Relaxed structures: Im-3m K(110) on Cmcm CaPtO3(110)

2 cells of K(110) on 1 of CaPtO3(110), with [001] along [1-10]; the film is strained by −1.9% and −2.5% in the plane and +1.3% along its normal. The learned potential PET-MAD placed the film on the substrate, for up to three pairs of terminations. DFT then relaxed up to 6 Å on each side of the interface, with the rest of the substrate held and the rest of the film rigid, and the same atoms of each slab alone.

The interface (Ca16K8O48Pt16), relaxed in r2SCAN+rVV10:
88
Lattice="5.169 0 0 0 7.3569 0 0 0 50.4" pbc="T T F"
O 0.733 0.928 6.859
O 3.147 4.321 7.416
Ca 4.322 2.398 7.528
O 0.853 5.71 8.114
Pt 1.425 0.264 8.478
Pt 1.645 3.95 8.543
O 2.377 2.01 8.652
Ca 4.006 5.598 9.134
O 5.011 3.416 9.607
O 5.018 0.347 9.685
O 2.223 3.99 10.447
O 2.263 7.033 10.378
Ca 3.392 1.832 10.716
O 4.973 5.515 11.244
Pt 0.545 3.674 11.516
Pt 0.584 7.351 11.526
O 1.341 1.837 11.752
Ca 2.92 5.553 12.226
O 4.042 0.347 12.619
O 4.042 3.331 12.619
O 1.294 4.026 13.391
O 1.294 7.009 13.391
Ca 2.44 1.839 13.757
O 3.996 5.518 14.253
Pt 4.775 0 14.502
Pt 4.775 3.679 14.502
O 0.385 1.839 14.75
Ca 1.94 5.518 15.247
O 3.087 0.347 15.612
O 3.087 3.331 15.612
O 0.339 4.026 16.385
O 0.339 7.009 16.385
Ca 1.485 1.839 16.75
O 3.041 5.518 17.247
Pt 3.82 0 17.495
Pt 3.82 3.679 17.495
O 4.599 1.839 17.744
Ca 0.986 5.518 18.24
O 2.132 0.347 18.606
O 2.132 3.331 18.606
O 4.553 4.026 19.378
O 4.553 7.009 19.378
Ca 0.53 1.839 19.744
O 2.086 5.518 20.24
Pt 2.865 0 20.489
Pt 2.865 3.679 20.489
O 3.644 1.839 20.737
Ca 0.03 5.518 21.233
O 1.177 0.347 21.599
O 1.177 3.331 21.599
O 3.598 4.026 22.372
O 3.598 7.009 22.372
Ca 4.744 1.839 22.737
O 1.131 5.518 23.233
Pt 1.91 0 23.482
Pt 1.91 3.679 23.482
O 2.689 1.839 23.73
Ca 4.245 5.518 24.227
O 0.222 0.347 24.592
O 0.222 3.331 24.592
O 2.648 7.001 25.346
O 2.635 4.014 25.368
Ca 3.793 1.786 25.735
O 0.218 5.518 26.21
Pt 0.941 3.666 26.458
Pt 0.989 7.345 26.496
O 1.731 1.836 26.709
Ca 3.381 5.533 27.203
O 4.393 3.384 27.478
O 4.509 0.358 27.669
O 1.94 6.948 28.207
O 1.581 3.916 28.352
Ca 2.667 1.771 28.747
O 4.239 5.468 29.424
Pt 4.984 3.523 29.485
Pt 5.008 7.325 29.636
O 0.589 1.765 29.847
Ca 2.009 5.457 29.891
O 3.414 3.218 30.616
O 0.781 6.725 31.361
K 1.853 1.599 31.996
K 4.146 5.277 32.173
K 1.38 6.23 35.839
K 4.027 2.533 36.126
K 1.421 2.5 39.821
K 4.006 6.178 39.821
K 4.007 2.498 43.612
K 1.423 6.177 43.612

The strained slab of Im-3m K(110) alone (K8), relaxed in r2SCAN+rVV10:
8
Lattice="5.169 0 0 0 7.3569 0 0 0 25.6" pbc="T T F"
K 1.461 2.876 7.106
K 4.029 6.561 7.163
K 4.015 2.528 10.915
K 1.442 6.212 10.945
K 1.422 2.494 14.703
K 4.007 6.173 14.703
K 4.008 2.493 18.494
K 1.424 6.171 18.494

The interface (Ca16K8O48Pt16), relaxed in r2SCAN+rVV10:
88
Lattice="5.169 0 0 0 7.3569 0 0 0 50.4" pbc="T T F"
O 3.294 3.848 6.987
O 3.296 7.208 6.986
Ca 4.43 1.849 7.409
O 1.185 5.524 7.703
Pt 1.821 3.723 8.164
Pt 1.823 7.325 8.163
Ca 4.245 5.526 8.432
O 2.482 1.846 8.46
O 5.115 0.323 9.205
O 5.117 3.361 9.204
O 2.249 3.976 10.086
O 2.246 7.058 10.085
Ca 3.471 1.84 10.447
O 4.982 5.518 10.758
Pt 0.562 3.679 11.121
Pt 0.561 7.355 11.12
O 1.331 1.838 11.396
Ca 2.967 5.518 11.817
O 4.042 0.347 12.236
O 4.042 3.331 12.236
O 1.294 4.026 13.009
O 1.294 7.009 13.009
Ca 2.44 1.839 13.374
O 3.996 5.518 13.87
Pt 4.775 0 14.119
Pt 4.775 3.679 14.119
O 0.385 1.839 14.368
Ca 1.94 5.518 14.864
O 3.087 0.347 15.229
O 3.087 3.331 15.229
O 0.339 4.026 16.002
O 0.339 7.009 16.002
Ca 1.485 1.839 16.368
O 3.041 5.518 16.864
Pt 3.82 0 17.112
Pt 3.82 3.679 17.112
O 4.599 1.839 17.361
Ca 0.986 5.518 17.857
O 2.132 0.347 18.223
O 2.132 3.331 18.223
O 4.553 4.026 18.995
O 4.553 7.009 18.995
Ca 0.53 1.839 19.361
O 2.086 5.518 19.857
Pt 2.865 0 20.106
Pt 2.865 3.679 20.106
O 3.644 1.839 20.354
Ca 0.03 5.518 20.851
O 1.177 0.347 21.216
O 1.177 3.331 21.216
O 3.598 4.026 21.989
O 3.598 7.009 21.989
Ca 4.744 1.839 22.354
O 1.131 5.518 22.851
Pt 1.91 0 23.099
Pt 1.91 3.679 23.099
O 2.689 1.839 23.348
Ca 4.245 5.518 23.844
O 0.222 0.347 24.21
O 0.222 3.331 24.21
O 2.644 4.025 24.979
O 2.632 6.999 24.962
Ca 3.746 1.844 25.355
O 0.208 5.519 25.804
Pt 0.933 0.011 26.097
Pt 0.964 3.675 26.093
O 1.701 1.837 26.411
Ca 3.354 5.592 26.78
O 4.361 0.375 27.012
O 4.451 3.4 27.146
O 1.718 3.938 27.963
O 1.652 7.021 27.984
Ca 2.807 1.734 28.448
O 4.523 5.475 28.84
Pt 0.006 3.57 29.142
Pt 0.051 7.295 29.313
O 0.72 1.79 29.639
Ca 2.388 5.474 29.563
O 3.559 3.446 30.289
O 3.559 0.018 30.423
K 2.291 1.745 31.67
K 4.624 5.44 31.818
K 4.656 2.693 35.817
K 2.063 6.371 35.926
K 2.057 2.763 39.692
K 4.642 6.441 39.692
K 4.643 2.761 43.483
K 2.059 6.44 43.483
